Relaxed structures: Ni5O8

Films of Ni5O8 with (100) faces were cut to different thicknesses. Each has the bulk's composition, and bare surfaces. The in-plane lattice was held at the bulk's, and all atoms relaxed.

Ni5O8 (C2/m), spin-polarized, not the ground state, relaxed in r2SCAN+rVV10:
{"group": "C2/m", "cell": {"a": 9.088, "b": 5.567, "c": 4.754, "beta": 95.37}, "sites": [["Ni", "2a", 0, 0, 0], ["Ni", "4h", 0, 0.2525, 0.5], ["Ni", "4i", 0.2095, 0.5, 0.0522], ["O", "4i", 0.1057, 0, 0.3464], ["O", "4i", 0.1124, 0.5, 0.3836], ["O", "8j", 0.1192, 0.2303, 0.8463]]}

The (100) surface of Ni5O8 (C2/m), 4.5 Å film, spin-polarized, not the ground state, relaxed in HSE06:
13
Lattice="5.5618 0 0 0 4.748 0 0 0 16.8394" pbc="T T F"
Ni 0 4.322 6.866
O 1.524 0.427 7.399
O 4.038 0.427 7.399
O 0 2.546 7.376
O 2.781 2.741 7.472
Ni 1.395 1.943 8.42
Ni 4.167 1.943 8.42
Ni 2.781 4.317 8.42
O 2.781 1.145 9.368
O 1.524 3.459 9.441
O 4.038 3.459 9.441
O 0 1.34 9.463
Ni 0 4.312 9.974

The (100) surface of Ni5O8 (C2/m), 4.5 Å film, spin-polarized, not the ground state, relaxed in PBEsol:
13
Lattice="5.5269 0 0 0 4.8189 0 0 0 16.8394" pbc="T T F"
Ni 0 4.373 6.94
O 1.487 0.43 7.362
O 4.04 0.43 7.362
O 0 2.636 7.361
O 2.763 2.791 7.471
Ni 1.378 1.972 8.42
Ni 4.149 1.972 8.42
Ni 2.763 4.381 8.42
O 2.763 1.153 9.368
O 0 1.308 9.479
O 1.487 3.514 9.477
O 4.04 3.514 9.477
Ni 0 4.39 9.9

The (100) surface of Ni5O8 (C2/m), 4.5 Å film, spin-polarized, not the ground state, relaxed in r2SCAN:
13
Lattice="5.581 0 0 0 4.7713 0 0 0 16.8394" pbc="T T F"
Ni 0 4.341 6.891
O 1.512 0.421 7.377
O 4.069 0.421 7.377
O 0 2.588 7.367
O 2.79 2.756 7.465
Ni 1.396 1.952 8.42
Ni 4.185 1.952 8.42
Ni 2.79 4.338 8.42
O 2.79 1.149 9.374
O 0 1.317 9.473
O 1.512 3.484 9.463
O 4.069 3.484 9.463
Ni 0 4.335 9.948

The (100) surface of Ni5O8 (C2/m), 4.5 Å film, spin-polarized, not the ground state, relaxed in r2SCAN+rVV10:
13
Lattice="5.5673 0 0 0 4.7543 0 0 0 16.8394" pbc="T T F"
Ni 0 4.326 6.888
O 1.509 0.419 7.376
O 4.058 0.419 7.376
O 0 2.576 7.365
O 2.784 2.746 7.462
Ni 1.393 1.946 8.42
Ni 4.175 1.946 8.42
Ni 2.784 4.323 8.42
O 2.784 1.145 9.378
O 0 1.315 9.474
O 1.509 3.472 9.464
O 4.058 3.472 9.464
Ni 0 4.319 9.952

The (100) surface of Ni5O8 (C2/m), 9.0 Å film, spin-polarized, not the ground state, relaxed in HSE06:
26
Lattice="5.5618 0 0 0 4.748 0 0 0 21.3373" pbc="T T F"
Ni 0 4.416 6.821
O 1.525 0.539 7.314
O 4.036 0.539 7.314
O 0 2.645 7.324
O 2.781 2.848 7.404
Ni 2.781 4.423 8.325
Ni 1.387 2.032 8.358
Ni 4.175 2.032 8.358
O 2.781 1.235 9.289
O 0 1.398 9.358
O 1.516 3.58 9.398
O 4.046 3.58 9.398
Ni 0 4.463 10.311
Ni 2.781 3.74 11.027
O 1.265 4.623 11.939
O 4.297 4.623 11.939
O 2.781 2.057 11.979
O 0 2.22 12.048
Ni 1.394 1.423 12.979
Ni 4.168 1.423 12.979
Ni 0 3.78 13.012
O 0 0.607 13.933
O 2.781 0.81 14.013
O 1.255 2.916 14.024
O 4.306 2.916 14.024
Ni 2.781 3.787 14.516

The (100) surface of Ni5O8 (C2/m), 9.0 Å film, spin-polarized, not the ground state, relaxed in PBEsol:
26
Lattice="5.5269 0 0 0 4.8189 0 0 0 21.3373" pbc="T T F"
Ni 0 4.332 6.993
O 1.474 0.421 7.348
O 4.053 0.421 7.348
O 0 2.617 7.424
O 2.763 2.762 7.505
Ni 2.763 4.38 8.375
Ni 1.371 1.93 8.468
Ni 4.156 1.93 8.468
O 2.763 1.1 9.389
O 0 1.264 9.496
O 1.48 3.54 9.539
O 4.047 3.54 9.539
Ni 0 4.416 10.371
Ni 2.763 3.909 10.967
O 2.763 2.243 11.841
O 1.283 4.785 11.798
O 4.243 4.785 11.798
O 0 2.407 11.949
Ni 1.392 1.576 12.87
Ni 4.135 1.576 12.87
Ni 0 3.946 12.963
O 0 0.745 13.832
O 2.763 0.889 13.913
O 1.29 3.085 13.989
O 4.237 3.085 13.989
Ni 2.763 3.993 14.344

The (100) surface of Ni5O8 (C2/m), 9.0 Å film, spin-polarized, not the ground state, relaxed in r2SCAN:
26
Lattice="5.581 0 0 0 4.7713 0 0 0 21.3373" pbc="T T F"
Ni 0 4.331 6.892
O 1.505 0.435 7.338
O 4.076 0.435 7.338
O 0 2.591 7.377
O 2.79 2.752 7.446
Ni 1.389 1.941 8.416
Ni 4.192 1.941 8.416
Ni 2.79 4.345 8.355
O 2.79 1.123 9.351
O 0 1.3 9.439
O 1.51 3.515 9.463
O 4.071 3.515 9.463
Ni 0 4.402 10.323
Ni 2.79 3.842 11.014
O 2.79 2.172 11.898
O 1.281 4.729 11.874
O 4.3 4.729 11.874
O 0 2.348 11.986
Ni 1.401 1.531 12.922
Ni 4.18 1.531 12.922
Ni 0 3.899 12.982
O 0 0.72 13.891
O 2.79 0.88 13.961
O 1.285 3.037 14
O 4.296 3.037 14
Ni 2.79 3.912 14.446

The (100) surface of Ni5O8 (C2/m), 9.0 Å film, spin-polarized, not the ground state, relaxed in r2SCAN+rVV10:
26
Lattice="5.5673 0 0 0 4.7543 0 0 0 21.3373" pbc="T T F"
Ni 0 4.291 6.903
O 1.502 0.411 7.351
O 4.066 0.411 7.351
O 0 2.555 7.391
O 2.784 2.716 7.457
Ni 1.386 1.91 8.433
Ni 4.182 1.91 8.433
Ni 2.784 4.305 8.365
O 2.784 1.092 9.374
O 0 1.275 9.456
O 1.504 3.482 9.473
O 4.064 3.482 9.473
Ni 0 4.362 10.332
Ni 2.784 3.852 11.005
O 2.784 2.185 11.881
O 1.28 4.732 11.865
O 4.287 4.732 11.865
O 0 2.368 11.963
Ni 1.398 1.55 12.905
Ni 4.169 1.55 12.905
Ni 0 3.909 12.973
O 0 0.744 13.88
O 2.784 0.904 13.946
O 1.282 3.049 13.987
O 4.285 3.049 13.987
Ni 2.784 3.923 14.434

The (100) surface of Ni5O8 (C2/m), 13.5 Å film, spin-polarized, not the ground state, relaxed in HSE06:
39
Lattice="5.5618 0 0 0 4.748 0 0 0 25.8353" pbc="T T F"
Ni 0 4.529 6.748
O 1.526 0.651 7.242
O 4.036 0.651 7.242
O 0 2.758 7.251
O 2.781 2.96 7.332
Ni 1.388 2.145 8.284
Ni 4.174 2.145 8.284
Ni 2.781 4.535 8.254
O 2.781 1.348 9.217
O 0 1.512 9.283
O 1.517 3.691 9.327
O 4.045 3.691 9.327
Ni 0 4.576 10.228
Ni 2.781 3.837 10.967
O 2.781 2.155 11.922
O 1.264 4.732 11.857
O 4.298 4.732 11.857
O 0 2.325 11.981
Ni 1.403 1.512 12.918
Ni 4.159 1.512 12.918
Ni 0 3.886 12.918
O 0 0.699 13.854
O 2.781 0.869 13.914
O 1.264 3.04 13.978
O 4.298 3.04 13.978
Ni 2.781 3.935 14.868
Ni 0 3.196 15.607
O 1.517 4.081 16.508
O 4.045 4.081 16.508
O 0 1.511 16.552
O 2.781 1.675 16.619
Ni 1.388 0.879 17.551
Ni 4.174 0.879 17.551
Ni 2.781 3.237 17.581
O 2.781 0.063 18.504
O 0 0.266 18.585
O 1.526 2.373 18.593
O 4.036 2.373 18.593
Ni 0 3.243 19.088

The (100) surface of Ni5O8 (C2/m), 13.5 Å film, spin-polarized, not the ground state, relaxed in PBEsol:
39
Lattice="5.5269 0 0 0 4.8189 0 0 0 25.8353" pbc="T T F"
Ni 0 4.338 6.986
O 1.475 0.423 7.349
O 4.052 0.423 7.349
O 0 2.622 7.419
O 2.763 2.769 7.502
Ni 2.763 4.383 8.379
Ni 1.372 1.935 8.462
Ni 4.155 1.935 8.462
O 2.763 1.11 9.385
O 0 1.27 9.491
O 1.482 3.537 9.542
O 4.045 3.537 9.542
Ni 0 4.423 10.351
Ni 2.763 3.871 10.981
O 1.292 4.764 11.785
O 4.235 4.764 11.785
O 2.763 2.228 11.9
O 0 2.37 11.988
Ni 1.399 1.534 12.918
Ni 4.128 1.534 12.918
Ni 0 3.944 12.918
O 0 0.699 13.847
O 2.763 0.841 13.935
O 1.292 3.124 14.05
O 4.235 3.124 14.05
Ni 2.763 4.016 14.854
Ni 0 3.465 15.484
O 0 1.798 16.345
O 1.482 4.351 16.293
O 4.045 4.351 16.293
O 2.763 1.959 16.45
Ni 1.372 1.133 17.373
Ni 4.155 1.133 17.373
Ni 2.763 3.504 17.456
O 2.763 0.3 18.333
O 0 0.447 18.416
O 1.475 2.646 18.486
O 4.052 2.646 18.486
Ni 0 3.55 18.849

The (100) surface of Ni5O8 (C2/m), 13.5 Å film, spin-polarized, not the ground state, relaxed in r2SCAN:
39
Lattice="5.581 0 0 0 4.7713 0 0 0 25.8353" pbc="T T F"
Ni 0 4.34 6.864
O 1.506 0.442 7.312
O 4.075 0.442 7.312
O 0 2.599 7.347
O 2.79 2.763 7.419
Ni 2.79 4.353 8.332
Ni 1.39 1.95 8.387
Ni 4.191 1.95 8.387
O 2.79 1.134 9.324
O 0 1.31 9.408
O 1.511 3.52 9.438
O 4.07 3.52 9.438
Ni 0 4.413 10.284
Ni 2.79 3.835 11.004
O 1.285 4.738 11.835
O 4.296 4.738 11.835
O 2.79 2.174 11.899
O 0 2.342 11.968
Ni 1.41 1.519 12.918
Ni 4.171 1.519 12.918
Ni 0 3.905 12.918
O 0 0.696 13.867
O 2.79 0.865 13.936
O 1.285 3.072 14
O 4.296 3.072 14
Ni 2.79 3.975 14.832
Ni 0 3.397 15.551
O 0 1.729 16.427
O 1.511 4.29 16.397
O 4.07 4.29 16.397
O 2.79 1.905 16.511
Ni 1.39 1.089 17.448
Ni 4.191 1.089 17.448
Ni 2.79 3.457 17.504
O 2.79 0.276 18.416
O 0 0.439 18.488
O 1.506 2.596 18.524
O 4.075 2.596 18.524
Ni 0 3.47 18.971

The (100) surface of Ni5O8 (C2/m), 13.5 Å film, spin-polarized, not the ground state, relaxed in r2SCAN+rVV10:
39
Lattice="5.5673 0 0 0 4.7543 0 0 0 25.8353" pbc="T T F"
Ni 0 4.293 6.888
O 1.503 0.41 7.337
O 4.064 0.41 7.337
O 0 2.556 7.373
O 2.784 2.718 7.442
Ni 1.386 1.911 8.415
Ni 4.181 1.911 8.415
Ni 2.784 4.306 8.354
O 2.784 1.096 9.358
O 0 1.277 9.437
O 1.505 3.478 9.46
O 4.062 3.478 9.46
Ni 0 4.364 10.305
Ni 2.784 3.822 11.009
O 1.284 4.72 11.84
O 4.283 4.72 11.84
O 2.784 2.164 11.898
O 0 2.335 11.961
Ni 1.407 1.514 12.918
Ni 4.161 1.514 12.918
Ni 0 3.891 12.918
O 0 0.693 13.875
O 2.784 0.864 13.937
O 1.284 3.062 13.996
O 4.283 3.062 13.996
Ni 2.784 3.96 14.826
Ni 0 3.418 15.531
O 0 1.751 16.398
O 1.505 4.305 16.375
O 4.062 4.305 16.375
O 2.784 1.932 16.477
Ni 1.386 1.117 17.42
Ni 4.181 1.117 17.42
Ni 2.784 3.477 17.481
O 2.784 0.309 18.393
O 0 0.472 18.462
O 1.503 2.618 18.498
O 4.064 2.618 18.498
Ni 0 3.489 18.948
